Relaxed structures: Hf4CrN5

In Hf4CrN5, every Hf atom was replaced by Ti or Zr. Each began in the structure of Hf4CrN5, and the atoms and the lattice relaxed within its symmetry.

Hf4CrN5 (R-3m), spin-polarized, relaxed in PBEsol (Quantum ESPRESSO):
{"group": "R-3m", "cell": {"a": 3.152, "c": 37.504}, "sites": [["Cr", "3a", 0, 0, 0], ["Hf", "6c", 0, 0, 0.2013], ["Hf", "6c", 0, 0, 0.3948], ["N", "3b", 0, 0, 0.5], ["N", "6c", 0, 0, 0.0964], ["N", "6c", 0, 0, 0.305]]}

Hf4CrN5 (R-3m), spin-polarized, relaxed in BEEF-vdW (VASP):
{"group": "R-3m", "cell": {"a": 3.184, "c": 38.007}, "sites": [["Cr", "3a", 0, 0, 0], ["Hf", "6c", 0, 0, 0.2012], ["Hf", "6c", 0, 0, 0.3953], ["N", "3b", 0, 0, 0.5], ["N", "6c", 0, 0, 0.0966], ["N", "6c", 0, 0, 0.3042]]}

Ti4CrN5 (R-3m), spin-polarized, relaxed in r2SCAN (VASP):
{"group": "R-3m", "cell": {"a": 2.993, "c": 36.394}, "sites": [["Cr", "3a", 0, 0, 0], ["N", "3b", 0, 0, 0.5], ["N", "6c", 0, 0, 0.0991], ["N", "6c", 0, 0, 0.3013], ["Ti", "6c", 0, 0, 0.2006], ["Ti", "6c", 0, 0, 0.3994]]}

Ti4CrN5 (R-3m), spin-polarized, relaxed in BEEF-vdW (VASP):
{"group": "R-3m", "cell": {"a": 3.005, "c": 36.389}, "sites": [["Cr", "3a", 0, 0, 0], ["N", "3b", 0, 0, 0.5], ["N", "6c", 0, 0, 0.0989], ["N", "6c", 0, 0, 0.3017], ["Ti", "6c", 0, 0, 0.2006], ["Ti", "6c", 0, 0, 0.3988]]}

Zr4CrN5 (R-3m), spin-polarized, relaxed in BEEF-vdW (VASP):
{"group": "R-3m", "cell": {"a": 3.217, "c": 38.484}, "sites": [["Cr", "3a", 0, 0, 0], ["N", "3b", 0, 0, 0.5], ["N", "6c", 0, 0, 0.0963], ["N", "6c", 0, 0, 0.3052], ["Zr", "6c", 0, 0, 0.2015], ["Zr", "6c", 0, 0, 0.3952]]}

Ti4CrN5 (R-3m), held on the lattice of Hf4CrN5, spin-polarized, relaxed in r2SCAN (VASP):
{"group": "R-3m", "cell": {"a": 3.159, "c": 38.062}, "sites": [["Cr", "3a", 0, 0, 0], ["N", "3b", 0, 0, 0.5], ["N", "6c", 0, 0, 0.0994], ["N", "6c", 0, 0, 0.3008], ["Ti", "6c", 0, 0, 0.2008], ["Ti", "6c", 0, 0, 0.4003]]}

Ti4CrN5 (R-3m), held on the lattice of Hf4CrN5, spin-polarized, relaxed in PBEsol (Quantum ESPRESSO):
{"group": "R-3m", "cell": {"a": 3.152, "c": 37.503}, "sites": [["Cr", "3a", 0, 0, 0], ["N", "3b", 0, 0, 0.5], ["N", "6c", 0, 0, 0.099], ["N", "6c", 0, 0, 0.3015], ["Ti", "6c", 0, 0, 0.2007], ["Ti", "6c", 0, 0, 0.3993]]}

Ti4CrN5 (R-3m), held on the lattice of Hf4CrN5, spin-polarized, relaxed in BEEF-vdW (VASP):
{"group": "R-3m", "cell": {"a": 3.184, "c": 38.004}, "sites": [["Cr", "3a", 0, 0, 0], ["N", "3b", 0, 0, 0.5], ["N", "6c", 0, 0, 0.0994], ["N", "6c", 0, 0, 0.3008], ["Ti", "6c", 0, 0, 0.2008], ["Ti", "6c", 0, 0, 0.4001]]}
